Relaxed structures from a DFT study of these cases:
- a single Ir adatom on bare AlN(10-10)
- a 2-atom Ir cluster on bare AlN(10-10)
- a 3-atom Ir cluster on bare AlN(10-10)
- a 4-atom Ir cluster on bare AlN(10-10)
- a 5-atom Ir cluster on bare AlN(10-10)
- a 6-atom Ir cluster on bare AlN(10-10)

They can include metastable forms and reference structures, such as a clean host or a free molecule. Learned potentials proposed many of the starting structures, and made any amorphous part.

A slab (Al48Ir2N48, net moment 2 μB), relaxed in rev-vdW-DF2 with the first 48 atoms held:
98
Lattice="10.556 0 0 -4.6852 8.7729 0 0 0 27.4" pbc="T T F"
N 8.3 0.931 2
N 0.482 2.393 2
N 3.22 3.856 2
N 5.958 5.318 2
N -1.861 6.78 2
N 0.877 8.242 2
Al 1.306 0.851 2.201
Al 4.044 2.313 2.201
Al 6.782 3.775 2.201
Al -1.037 5.237 2.201
Al 1.701 6.699 2.201
Al 4.439 8.161 2.201
Al 6.656 0.716 2.763
N 3.024 0.928 2.84
Al -1.162 2.178 2.763
N 5.762 2.39 2.84
Al 1.576 3.64 2.763
N -2.057 3.853 2.84
Al 4.313 5.102 2.763
N 0.681 5.315 2.84
Al -3.505 6.564 2.763
N 3.419 6.777 2.84
Al -0.767 8.026 2.763
N -4.399 8.239 2.84
N 6.92 0.221 4.64
N -0.898 1.683 4.64
N 1.84 3.146 4.64
N 4.577 4.608 4.64
N -3.241 6.07 4.64
N -0.503 7.532 4.64
Al -0.01 0.019 4.68
Al 2.728 1.482 4.68
Al 5.466 2.944 4.68
Al -2.352 4.406 4.68
Al 0.386 5.868 4.68
Al 3.124 7.33 4.68
Al 5.277 0.003 5.512
N 1.644 0.218 5.535
Al 8.015 1.465 5.512
N 4.381 1.681 5.535
Al 0.197 2.927 5.512
N 7.119 3.143 5.535
Al 2.935 4.389 5.512
N -0.699 4.605 5.535
Al 5.672 5.852 5.512
N 2.039 6.067 5.535
Al -2.146 7.314 5.512
N 4.776 7.529 5.535
N 0.462 2.407 7.317
N 3.219 3.88 7.317
Al -0.99 5.115 7.338
Al 1.776 6.592 7.338
N -1.882 6.793 7.333
N 0.878 8.267 7.333
Al 1.359 0.733 7.354
N 8.297 0.96 7.354
Al 4.112 2.203 7.354
Al 6.851 3.661 7.375
N 5.936 5.337 7.354
Al 4.495 8.04 7.375
Al 6.644 0.754 8.22
N 3.014 0.946 8.206
Al -1.157 2.215 8.245
Al 1.565 3.66 8.172
Al 4.28 5.119 8.245
N 0.668 5.339 8.173
Al 7.026 6.596 8.22
Al -0.792 8.072 8.168
N 5.751 2.424 8.26
N -2.054 3.888 8.281
N 3.388 6.794 8.282
N 6.135 8.266 8.261
N 1.873 3.083 9.914
Al 0.38 5.876 9.95
N -0.503 7.533 10.009
N 6.938 0.188 10.08
Al 2.75 1.439 10.076
N -0.862 1.691 10.11
N 4.553 4.582 10.108
N -3.223 6.036 10.08
Al 5.49 2.924 10.152
Al -2.301 4.37 10.168
Al 3.125 7.269 10.168
Al 5.865 8.762 10.152
Al 5.206 0.129 10.705
Al 7.971 1.575 10.749
Al 5.606 5.95 10.748
Al -2.21 7.442 10.706
N 1.651 0.216 10.895
N 4.378 1.674 10.894
Al 0.28 2.984 10.865
N 7.145 3.133 10.931
Al 2.845 4.348 10.861
N -0.595 4.638 10.902
N 1.954 5.997 10.899
N 4.77 7.502 10.931
Ir 0.998 4.748 12.466
Ir 1.475 4.006 14.553

A slab (Al48Ir3N48, net moment 3 μB), relaxed in r2SCAN+rVV10 with the first 48 atoms held:
99
Lattice="10.556 0 0 -4.6852 8.7729 0 0 0 27.4" pbc="T T F"
N 8.3 0.931 2
N 0.482 2.393 2
N 3.22 3.856 2
N 5.958 5.318 2
N -1.861 6.78 2
N 0.877 8.242 2
Al 1.306 0.851 2.201
Al 4.044 2.313 2.201
Al 6.782 3.775 2.201
Al -1.037 5.237 2.201
Al 1.701 6.699 2.201
Al 4.439 8.161 2.201
Al 6.656 0.716 2.763
N 3.024 0.928 2.84
Al -1.162 2.178 2.763
N 5.762 2.39 2.84
Al 1.576 3.64 2.763
N -2.057 3.853 2.84
Al 4.313 5.102 2.763
N 0.681 5.315 2.84
Al -3.505 6.564 2.763
N 3.419 6.777 2.84
Al -0.767 8.026 2.763
N -4.399 8.239 2.84
N 6.92 0.221 4.64
N -0.898 1.683 4.64
N 1.84 3.146 4.64
N 4.577 4.608 4.64
N -3.241 6.07 4.64
N -0.503 7.532 4.64
Al -0.01 0.019 4.68
Al 2.728 1.482 4.68
Al 5.466 2.944 4.68
Al -2.352 4.406 4.68
Al 0.386 5.868 4.68
Al 3.124 7.33 4.68
Al 5.277 0.003 5.512
N 1.644 0.218 5.535
Al 8.015 1.465 5.512
N 4.381 1.681 5.535
Al 0.197 2.927 5.512
N 7.119 3.143 5.535
Al 2.935 4.389 5.512
N -0.699 4.605 5.535
Al 5.672 5.852 5.512
N 2.039 6.067 5.535
Al -2.146 7.314 5.512
N 4.776 7.529 5.535
Al 1.363 0.743 7.33
N 8.288 0.95 7.313
Al 4.107 2.205 7.339
N 0.472 2.411 7.29
N 3.211 3.876 7.313
Al -0.977 5.125 7.344
N 5.921 5.322 7.334
N -1.873 6.802 7.328
Al 4.493 8.049 7.34
N 0.894 8.275 7.334
Al 6.827 3.652 7.353
Al 1.778 6.592 7.353
Al 6.672 0.756 8.235
N 3.029 0.928 8.21
Al -1.189 2.244 8.161
Al 1.535 3.7 8.161
N 8.465 3.897 8.201
Al 4.271 5.111 8.235
N 0.663 5.368 8.201
Al 7.033 6.56 8.172
Al -0.753 8.039 8.172
N 6.153 8.234 8.21
N 5.729 2.402 8.269
N 3.427 6.81 8.269
N -0.891 1.695 9.894
N 1.826 3.146 9.895
Al 10.521 0.049 9.978
Al 2.717 1.52 9.978
N 7.318 6.015 10.027
N -0.458 7.499 10.027
N 6.949 0.205 10.081
Al 5.537 2.932 10.129
Al 8.253 4.298 10.104
N 4.574 4.574 10.081
Al 0.448 5.767 10.104
Al 3.094 7.264 10.129
Al 5.257 0.062 10.722
Al 5.634 5.901 10.722
Al -2.147 7.317 10.655
N 1.684 0.143 10.77
Al 0.182 2.955 10.84
N -0.674 4.557 10.849
Al 8.1 1.515 10.938
N 7.158 3.072 10.901
Al 2.846 4.347 10.938
N 2.076 5.995 10.901
N 4.357 1.641 10.983
N 4.823 7.527 10.983
Ir 1.11 1.218 12.388
Ir 9.551 0.096 12.529
Ir 3.218 2.351 12.529

A slab (Al48Ir3N48, net moment 3 μB), relaxed in r2SCAN+rVV10 with the first 48 atoms held:
99
Lattice="10.556 0 0 -4.6852 8.7729 0 0 0 27.4" pbc="T T F"
N 8.3 0.931 2
N 0.482 2.393 2
N 3.22 3.856 2
N 5.958 5.318 2
N -1.861 6.78 2
N 0.877 8.242 2
Al 1.306 0.851 2.201
Al 4.044 2.313 2.201
Al 6.782 3.775 2.201
Al -1.037 5.237 2.201
Al 1.701 6.699 2.201
Al 4.439 8.161 2.201
Al 6.656 0.716 2.763
N 3.024 0.928 2.84
Al -1.162 2.178 2.763
N 5.762 2.39 2.84
Al 1.576 3.64 2.763
N -2.057 3.853 2.84
Al 4.313 5.102 2.763
N 0.681 5.315 2.84
Al -3.505 6.564 2.763
N 3.419 6.777 2.84
Al -0.767 8.026 2.763
N -4.399 8.239 2.84
N 6.92 0.221 4.64
N -0.898 1.683 4.64
N 1.84 3.146 4.64
N 4.577 4.608 4.64
N -3.241 6.07 4.64
N -0.503 7.532 4.64
Al -0.01 0.019 4.68
Al 2.728 1.482 4.68
Al 5.466 2.944 4.68
Al -2.352 4.406 4.68
Al 0.386 5.868 4.68
Al 3.124 7.33 4.68
Al 5.277 0.003 5.512
N 1.644 0.218 5.535
Al 8.015 1.465 5.512
N 4.381 1.681 5.535
Al 0.197 2.927 5.512
N 7.119 3.143 5.535
Al 2.935 4.389 5.512
N -0.699 4.605 5.535
Al 5.672 5.852 5.512
N 2.039 6.067 5.535
Al -2.146 7.314 5.512
N 4.776 7.529 5.535
Al 1.367 0.736 7.343
N 8.294 0.95 7.325
Al 4.102 2.201 7.344
N 0.477 2.417 7.328
Al 6.842 3.665 7.344
N 3.21 3.878 7.319
Al -0.976 5.123 7.343
N 5.944 5.338 7.319
Al 1.761 6.582 7.338
N -1.878 6.798 7.328
Al 4.503 8.046 7.338
N 0.865 8.258 7.326
Al 6.634 0.755 8.171
N 3.007 0.952 8.217
Al -1.177 2.22 8.179
N 5.75 2.412 8.204
Al 1.575 3.675 8.2
N -2.067 3.88 8.217
Al 4.301 5.125 8.202
N 0.672 5.342 8.22
Al 7.022 6.584 8.201
N 3.406 6.801 8.213
Al -0.793 8.062 8.179
N 6.139 8.261 8.22
N 6.933 0.197 10.016
N -0.881 1.666 10.024
N 1.861 3.124 10.025
N 4.592 4.58 9.99
N 7.321 6.04 10.026
Al 3.137 7.304 10.027
N -0.498 7.508 10.025
Al 0.037 0.009 10.062
Al 2.743 1.447 10.095
Al 5.482 2.914 10.074
Al -2.331 4.375 10.095
Al 0.368 5.824 10.062
Al 5.21 0.125 10.657
Al 7.952 1.589 10.657
Al 0.154 3.042 10.676
Al -2.217 7.414 10.677
N 4.39 1.667 10.841
N 7.125 3.128 10.841
Al 2.957 4.394 10.838
Al 5.655 5.836 10.838
N 2.03 6.055 10.822
N 4.791 7.53 10.823
N 1.654 0.194 10.867
N -0.684 4.582 10.867
Ir 2.563 5.728 12.79
Ir 4.761 6.902 12.79
Ir 4.074 5.544 14.608

A slab (Al48Ir3N48, net moment 3 μB), relaxed in PBEsol with the first 48 atoms held:
99
Lattice="10.556 0 0 -4.6852 8.7729 0 0 0 27.4" pbc="T T F"
N 8.3 0.931 2
N 0.482 2.393 2
N 3.22 3.856 2
N 5.958 5.318 2
N -1.861 6.78 2
N 0.877 8.242 2
Al 1.306 0.851 2.201
Al 4.044 2.313 2.201
Al 6.782 3.775 2.201
Al -1.037 5.237 2.201
Al 1.701 6.699 2.201
Al 4.439 8.161 2.201
Al 6.656 0.716 2.763
N 3.024 0.928 2.84
Al -1.162 2.178 2.763
N 5.762 2.39 2.84
Al 1.576 3.64 2.763
N -2.057 3.853 2.84
Al 4.313 5.102 2.763
N 0.681 5.315 2.84
Al -3.505 6.564 2.763
N 3.419 6.777 2.84
Al -0.767 8.026 2.763
N -4.399 8.239 2.84
N 6.92 0.221 4.64
N -0.898 1.683 4.64
N 1.84 3.146 4.64
N 4.577 4.608 4.64
N -3.241 6.07 4.64
N -0.503 7.532 4.64
Al -0.01 0.019 4.68
Al 2.728 1.482 4.68
Al 5.466 2.944 4.68
Al -2.352 4.406 4.68
Al 0.386 5.868 4.68
Al 3.124 7.33 4.68
Al 5.277 0.003 5.512
N 1.644 0.218 5.535
Al 8.015 1.465 5.512
N 4.381 1.681 5.535
Al 0.197 2.927 5.512
N 7.119 3.143 5.535
Al 2.935 4.389 5.512
N -0.699 4.605 5.535
Al 5.672 5.852 5.512
N 2.039 6.067 5.535
Al -2.146 7.314 5.512
N 4.776 7.529 5.535
Al 1.365 0.741 7.339
N 8.288 0.951 7.317
Al 4.106 2.203 7.347
N 0.472 2.412 7.293
N 3.21 3.877 7.317
Al -0.977 5.126 7.348
N 5.918 5.322 7.338
N -1.874 6.804 7.332
Al 4.495 8.048 7.347
N 0.895 8.278 7.338
Al 6.825 3.65 7.359
Al 1.781 6.593 7.359
Al 6.674 0.754 8.249
N 3.029 0.928 8.228
Al -1.188 2.245 8.168
Al 1.534 3.699 8.168
N 8.463 3.899 8.211
Al 4.271 5.108 8.249
N 0.662 5.37 8.211
Al 7.033 6.557 8.184
Al -0.751 8.037 8.184
N 6.154 8.235 8.228
N 5.727 2.402 8.284
N 3.428 6.812 8.284
N -0.893 1.701 9.907
N 1.822 3.151 9.907
Al 10.52 0.05 10.003
Al 2.717 1.52 10.003
N 7.318 6.007 10.036
N -0.452 7.494 10.036
N 6.955 0.207 10.095
Al 5.539 2.928 10.148
Al 8.254 4.291 10.116
N 4.57 4.57 10.095
Al 0.453 5.762 10.116
Al 3.096 7.261 10.148
Al 5.262 0.057 10.745
Al 5.636 5.894 10.745
Al -2.14 7.303 10.677
N 1.688 0.135 10.806
Al 0.182 2.955 10.863
N 7.157 3.077 10.937
N -0.678 4.566 10.883
N 2.072 5.999 10.937
Al 8.103 1.514 10.963
N 4.361 1.639 11.024
Al 2.845 4.343 10.963
N 4.822 7.523 11.024
Ir 1.111 1.216 12.394
Ir 9.552 0.096 12.533
Ir 3.217 2.351 12.534

A slab (Al48Ir3N48, net moment 3 μB), relaxed in rev-vdW-DF2 with the first 48 atoms held:
99
Lattice="10.556 0 0 -4.6852 8.7729 0 0 0 27.4" pbc="T T F"
N 8.3 0.931 2
N 0.482 2.393 2
N 3.22 3.856 2
N 5.958 5.318 2
N -1.861 6.78 2
N 0.877 8.242 2
Al 1.306 0.851 2.201
Al 4.044 2.313 2.201
Al 6.782 3.775 2.201
Al -1.037 5.237 2.201
Al 1.701 6.699 2.201
Al 4.439 8.161 2.201
Al 6.656 0.716 2.763
N 3.024 0.928 2.84
Al -1.162 2.178 2.763
N 5.762 2.39 2.84
Al 1.576 3.64 2.763
N -2.057 3.853 2.84
Al 4.313 5.102 2.763
N 0.681 5.315 2.84
Al -3.505 6.564 2.763
N 3.419 6.777 2.84
Al -0.767 8.026 2.763
N -4.399 8.239 2.84
N 6.92 0.221 4.64
N -0.898 1.683 4.64
N 1.84 3.146 4.64
N 4.577 4.608 4.64
N -3.241 6.07 4.64
N -0.503 7.532 4.64
Al -0.01 0.019 4.68
Al 2.728 1.482 4.68
Al 5.466 2.944 4.68
Al -2.352 4.406 4.68
Al 0.386 5.868 4.68
Al 3.124 7.33 4.68
Al 5.277 0.003 5.512
N 1.644 0.218 5.535
Al 8.015 1.465 5.512
N 4.381 1.681 5.535
Al 0.197 2.927 5.512
N 7.119 3.143 5.535
Al 2.935 4.389 5.512
N -0.699 4.605 5.535
Al 5.672 5.852 5.512
N 2.039 6.067 5.535
Al -2.146 7.314 5.512
N 4.776 7.529 5.535
Al 1.364 0.741 7.343
N 8.287 0.952 7.324
N 0.472 2.413 7.302
N 3.21 3.878 7.324
N 5.92 5.324 7.343
N -1.873 6.803 7.337
N 0.893 8.276 7.343
Al 4.107 2.203 7.352
Al 6.828 3.65 7.365
Al -0.976 5.124 7.355
Al 1.779 6.591 7.365
Al 4.495 8.048 7.352
N 3.027 0.93 8.237
Al -1.188 2.241 8.186
Al 1.537 3.697 8.186
N 8.465 3.898 8.226
N 0.663 5.369 8.226
Al 7.035 6.559 8.196
Al -0.753 8.037 8.196
N 6.154 8.237 8.237
Al 6.672 0.753 8.259
N 5.728 2.404 8.294
Al 4.273 5.11 8.259
N 3.427 6.812 8.294
N -0.893 1.696 9.932
N 1.826 3.148 9.932
Al 10.523 0.047 10.016
Al 2.719 1.516 10.016
N 6.953 0.207 10.111
Al 8.252 4.296 10.136
N 4.571 4.573 10.111
Al 0.45 5.767 10.137
N 7.318 6.012 10.055
N -0.457 7.497 10.055
Al 5.536 2.928 10.163
Al 3.098 7.263 10.163
Al -2.14 7.303 10.716
N 1.685 0.14 10.827
Al 5.264 0.051 10.781
Al 5.64 5.889 10.781
Al 0.183 2.954 10.893
N -0.677 4.564 10.902
Al 8.098 1.512 10.992
N 4.357 1.639 11.034
N 7.154 3.078 10.955
Al 2.85 4.346 10.992
N 2.073 6.002 10.955
N 4.825 7.526 11.034
Ir 1.11 1.218 12.45
Ir 9.537 0.087 12.588
Ir 3.233 2.359 12.588

A slab (Al48Ir3N48, net moment 3 μB), relaxed in PBEsol with the first 48 atoms held:
99
Lattice="10.556 0 0 -4.6852 8.7729 0 0 0 27.4" pbc="T T F"
N 8.3 0.931 2
N 0.482 2.393 2
N 3.22 3.856 2
N 5.958 5.318 2
N -1.861 6.78 2
N 0.877 8.242 2
Al 1.306 0.851 2.201
Al 4.044 2.313 2.201
Al 6.782 3.775 2.201
Al -1.037 5.237 2.201
Al 1.701 6.699 2.201
Al 4.439 8.161 2.201
Al 6.656 0.716 2.763
N 3.024 0.928 2.84
Al -1.162 2.178 2.763
N 5.762 2.39 2.84
Al 1.576 3.64 2.763
N -2.057 3.853 2.84
Al 4.313 5.102 2.763
N 0.681 5.315 2.84
Al -3.505 6.564 2.763
N 3.419 6.777 2.84
Al -0.767 8.026 2.763
N -4.399 8.239 2.84
N 6.92 0.221 4.64
N -0.898 1.683 4.64
N 1.84 3.146 4.64
N 4.577 4.608 4.64
N -3.241 6.07 4.64
N -0.503 7.532 4.64
Al -0.01 0.019 4.68
Al 2.728 1.482 4.68
Al 5.466 2.944 4.68
Al -2.352 4.406 4.68
Al 0.386 5.868 4.68
Al 3.124 7.33 4.68
Al 5.277 0.003 5.512
N 1.644 0.218 5.535
Al 8.015 1.465 5.512
N 4.381 1.681 5.535
Al 0.197 2.927 5.512
N 7.119 3.143 5.535
Al 2.935 4.389 5.512
N -0.699 4.605 5.535
Al 5.672 5.852 5.512
N 2.039 6.067 5.535
Al -2.146 7.314 5.512
N 4.776 7.529 5.535
Al 1.367 0.736 7.349
N 8.294 0.951 7.33
Al 4.102 2.2 7.35
N 0.477 2.419 7.333
Al 6.842 3.664 7.35
N 3.211 3.88 7.323
Al -0.975 5.123 7.349
N 5.942 5.339 7.323
Al 1.762 6.582 7.345
N -1.879 6.798 7.333
Al 4.502 8.045 7.345
N 0.864 8.258 7.33
Al 6.636 0.754 8.183
N 3.005 0.955 8.231
Al -1.176 2.22 8.19
N 5.75 2.413 8.217
Al 1.576 3.674 8.213
N -2.068 3.883 8.231
Al 4.301 5.125 8.214
N 0.672 5.343 8.234
Al 7.022 6.583 8.213
N 3.406 6.802 8.23
Al -0.794 8.061 8.19
N 6.138 8.262 8.234
N 6.934 0.195 10.03
N -0.88 1.667 10.036
N 1.864 3.127 10.04
N 4.591 4.582 10.004
N 7.318 6.039 10.04
N -0.499 7.508 10.037
Al 0.041 0.009 10.077
Al 2.744 1.446 10.11
Al 5.482 2.914 10.087
Al -2.331 4.373 10.11
Al 0.366 5.821 10.077
Al 3.14 7.298 10.051
Al 5.208 0.128 10.673
Al 7.95 1.592 10.673
Al 0.153 3.046 10.692
Al -2.22 7.416 10.692
N 1.652 0.202 10.905
N 4.387 1.676 10.877
N 7.12 3.136 10.877
Al 2.962 4.39 10.871
N -0.69 4.589 10.905
Al 5.656 5.829 10.871
N 2.02 6.059 10.861
N 4.793 7.541 10.861
Ir 2.565 5.749 12.81
Ir 4.744 6.913 12.81
Ir 4.018 5.651 14.673

A slab (Al48Ir3N48, net moment 3 μB), relaxed in rev-vdW-DF2 with the first 48 atoms held:
99
Lattice="10.556 0 0 -4.6852 8.7729 0 0 0 27.4" pbc="T T F"
N 8.3 0.931 2
N 0.482 2.393 2
N 3.22 3.856 2
N 5.958 5.318 2
N -1.861 6.78 2
N 0.877 8.242 2
Al 1.306 0.851 2.201
Al 4.044 2.313 2.201
Al 6.782 3.775 2.201
Al -1.037 5.237 2.201
Al 1.701 6.699 2.201
Al 4.439 8.161 2.201
Al 6.656 0.716 2.763
N 3.024 0.928 2.84
Al -1.162 2.178 2.763
N 5.762 2.39 2.84
Al 1.576 3.64 2.763
N -2.057 3.853 2.84
Al 4.313 5.102 2.763
N 0.681 5.315 2.84
Al -3.505 6.564 2.763
N 3.419 6.777 2.84
Al -0.767 8.026 2.763
N -4.399 8.239 2.84
N 6.92 0.221 4.64
N -0.898 1.683 4.64
N 1.84 3.146 4.64
N 4.577 4.608 4.64
N -3.241 6.07 4.64
N -0.503 7.532 4.64
Al -0.01 0.019 4.68
Al 2.728 1.482 4.68
Al 5.466 2.944 4.68
Al -2.352 4.406 4.68
Al 0.386 5.868 4.68
Al 3.124 7.33 4.68
Al 5.277 0.003 5.512
N 1.644 0.218 5.535
Al 8.015 1.465 5.512
N 4.381 1.681 5.535
Al 0.197 2.927 5.512
N 7.119 3.143 5.535
Al 2.935 4.389 5.512
N -0.699 4.605 5.535
Al 5.672 5.852 5.512
N 2.039 6.067 5.535
Al -2.146 7.314 5.512
N 4.776 7.529 5.535
N 8.293 0.951 7.335
N 0.476 2.418 7.338
N 3.21 3.879 7.329
N 5.943 5.339 7.329
N -1.878 6.799 7.338
N 0.865 8.259 7.335
Al 1.367 0.735 7.356
Al 4.102 2.199 7.357
Al 6.843 3.663 7.356
Al -0.975 5.122 7.355
Al 1.763 6.58 7.351
Al 4.503 8.044 7.351
Al 6.636 0.753 8.195
N 3.005 0.954 8.244
Al -1.176 2.218 8.203
N 5.75 2.413 8.231
Al 1.576 3.673 8.225
N -2.067 3.882 8.244
Al 4.302 5.123 8.226
N 0.672 5.343 8.247
Al 7.024 6.582 8.225
N 3.406 6.801 8.24
Al -0.792 8.061 8.203
N 6.139 8.262 8.247
N 6.934 0.195 10.047
N 4.592 4.58 10.022
Al 0.038 0.005 10.097
Al 2.744 1.445 10.13
N -0.88 1.665 10.055
Al 5.483 2.913 10.108
N 1.863 3.124 10.057
Al -2.33 4.372 10.13
Al 0.371 5.821 10.097
N 7.32 6.039 10.057
Al 3.14 7.298 10.064
N -0.498 7.506 10.055
Al 5.213 0.119 10.712
Al 7.954 1.583 10.712
Al 0.157 3.037 10.729
Al -2.215 7.408 10.729
N 1.652 0.196 10.923
N 4.389 1.671 10.895
N 7.123 3.131 10.896
Al 2.962 4.388 10.894
N -0.685 4.585 10.923
Al 5.658 5.828 10.894
N 2.027 6.057 10.878
N 4.791 7.534 10.879
Ir 2.566 5.726 12.855
Ir 4.762 6.9 12.855
Ir 4.062 5.568 14.707

A slab (Al48Ir4N48, net moment 2 μB), relaxed in r2SCAN+rVV10 with the first 48 atoms held:
100
Lattice="10.556 0 0 -4.6852 8.7729 0 0 0 27.4" pbc="T T F"
N 8.3 0.931 2
N 0.482 2.393 2
N 3.22 3.856 2
N 5.958 5.318 2
N -1.861 6.78 2
N 0.877 8.242 2
Al 1.306 0.851 2.201
Al 4.044 2.313 2.201
Al 6.782 3.775 2.201
Al -1.037 5.237 2.201
Al 1.701 6.699 2.201
Al 4.439 8.161 2.201
Al 6.656 0.716 2.763
N 3.024 0.928 2.84
Al -1.162 2.178 2.763
N 5.762 2.39 2.84
Al 1.576 3.64 2.763
N -2.057 3.853 2.84
Al 4.313 5.102 2.763
N 0.681 5.315 2.84
Al -3.505 6.564 2.763
N 3.419 6.777 2.84
Al -0.767 8.026 2.763
N -4.399 8.239 2.84
N 6.92 0.221 4.64
N -0.898 1.683 4.64
N 1.84 3.146 4.64
N 4.577 4.608 4.64
N -3.241 6.07 4.64
N -0.503 7.532 4.64
Al -0.01 0.019 4.68
Al 2.728 1.482 4.68
Al 5.466 2.944 4.68
Al -2.352 4.406 4.68
Al 0.386 5.868 4.68
Al 3.124 7.33 4.68
Al 5.277 0.003 5.512
N 1.644 0.218 5.535
Al 8.015 1.465 5.512
N 4.381 1.681 5.535
Al 0.197 2.927 5.512
N 7.119 3.143 5.535
Al 2.935 4.389 5.512
N -0.699 4.605 5.535
Al 5.672 5.852 5.512
N 2.039 6.067 5.535
Al -2.146 7.314 5.512
N 4.776 7.529 5.535
Al 1.365 0.738 7.344
N 8.268 0.94 7.333
Al 4.116 2.205 7.349
N 0.469 2.417 7.328
Al 6.843 3.664 7.347
N 3.231 3.887 7.332
Al -0.983 5.13 7.335
N 5.95 5.336 7.311
Al 1.762 6.589 7.339
N -1.87 6.8 7.292
Al 4.489 8.04 7.348
N 0.864 8.259 7.313
Al 6.611 0.727 8.22
N 3.004 0.98 8.202
Al 9.376 2.182 8.175
Al 1.586 3.654 8.174
N -2.056 3.857 8.237
Al 4.333 5.137 8.225
N 0.681 5.317 8.219
Al -3.526 6.622 8.168
Al -0.809 8.083 8.172
N 6.125 8.279 8.204
N 5.764 2.422 8.254
N 3.393 6.784 8.252
N -3.225 6.077 9.901
N -0.534 7.535 9.917
N 9.663 1.642 10.025
N 1.88 3.119 10.027
Al 8.184 4.427 10.034
Al 0.359 5.905 9.987
N 6.918 0.173 10.05
Al 2.791 1.391 10.099
Al 5.437 2.867 10.116
N 4.611 4.593 10.065
Al 3.2 7.318 10.095
Al 5.903 8.702 10.096
Al 7.975 1.492 10.696
Al 0.192 2.945 10.669
Al 2.928 4.44 10.714
N -0.648 4.546 10.846
N 1.65 0.208 10.855
N 4.417 1.6 10.898
Al 5.758 5.911 10.939
N 2.032 6.028 10.948
Al -2.2 7.36 10.86
N 4.809 7.473 10.899
Al 0.52 8.73 10.928
N 7.149 3.084 10.953
Ir 7.064 4.424 12.508
Ir -1.118 5.736 12.463
Ir 1.045 6.776 12.516
Ir -3.159 6.637 13.289

A slab (Al48Ir4N48, net moment 2 μB), relaxed in r2SCAN+rVV10 with the first 48 atoms held:
100
Lattice="10.556 0 0 -4.6852 8.7729 0 0 0 27.4" pbc="T T F"
N 8.3 0.931 2
N 0.482 2.393 2
N 3.22 3.856 2
N 5.958 5.318 2
N -1.861 6.78 2
N 0.877 8.242 2
Al 1.306 0.851 2.201
Al 4.044 2.313 2.201
Al 6.782 3.775 2.201
Al -1.037 5.237 2.201
Al 1.701 6.699 2.201
Al 4.439 8.161 2.201
Al 6.656 0.716 2.763
N 3.024 0.928 2.84
Al -1.162 2.178 2.763
N 5.762 2.39 2.84
Al 1.576 3.64 2.763
N -2.057 3.853 2.84
Al 4.313 5.102 2.763
N 0.681 5.315 2.84
Al -3.505 6.564 2.763
N 3.419 6.777 2.84
Al -0.767 8.026 2.763
N -4.399 8.239 2.84
N 6.92 0.221 4.64
N -0.898 1.683 4.64
N 1.84 3.146 4.64
N 4.577 4.608 4.64
N -3.241 6.07 4.64
N -0.503 7.532 4.64
Al -0.01 0.019 4.68
Al 2.728 1.482 4.68
Al 5.466 2.944 4.68
Al -2.352 4.406 4.68
Al 0.386 5.868 4.68
Al 3.124 7.33 4.68
Al 5.277 0.003 5.512
N 1.644 0.218 5.535
Al 8.015 1.465 5.512
N 4.381 1.681 5.535
Al 0.197 2.927 5.512
N 7.119 3.143 5.535
Al 2.935 4.389 5.512
N -0.699 4.605 5.535
Al 5.672 5.852 5.512
N 2.039 6.067 5.535
Al -2.146 7.314 5.512
N 4.776 7.529 5.535
N 8.289 0.951 7.299
Al 4.102 2.197 7.348
N 0.472 2.41 7.314
Al 6.844 3.668 7.342
N 3.209 3.874 7.33
N 5.953 5.342 7.327
Al 1.764 6.59 7.346
N -1.86 6.806 7.337
Al 4.491 8.047 7.347
N 0.86 8.253 7.295
Al 1.37 0.729 7.35
Al -0.976 5.125 7.356
Al 6.612 0.763 8.142
N 3.008 0.956 8.222
Al 9.366 2.213 8.161
N 5.745 2.444 8.215
Al 1.556 3.66 8.182
N 8.471 3.882 8.248
Al 4.308 5.121 8.181
N 0.68 5.337 8.234
Al -3.507 6.59 8.188
N 3.417 6.779 8.246
Al -0.759 8.075 8.22
N 6.136 8.242 8.235
N 6.898 0.203 9.856
N -0.861 1.666 9.942
N 1.85 3.102 10.021
N 4.61 4.594 10.044
N -0.472 7.529 10.036
Al 0.042 0.023 10.075
Al 2.781 1.423 10.107
Al 5.492 2.863 10.097
Al 8.221 4.352 10.138
Al 0.357 5.839 10.078
N 7.321 6.045 10.056
Al 3.088 7.346 10.069
Al 8.022 1.405 10.703
Al 0.127 3.019 10.671
Al 2.906 4.418 10.685
Al 5.616 5.974 10.696
Al -2.173 7.433 10.682
N 1.657 0.192 10.87
N 4.402 1.655 10.871
N -0.684 4.577 10.877
N 2.049 5.987 10.912
Al 5.338 0.087 10.968
N 7.135 3.086 10.962
N 4.774 7.55 10.959
Ir 1.715 7.254 12.553
Ir 3.761 8.562 12.574
Ir 7.168 1.95 12.8
Ir 6.621 0.158 14.273
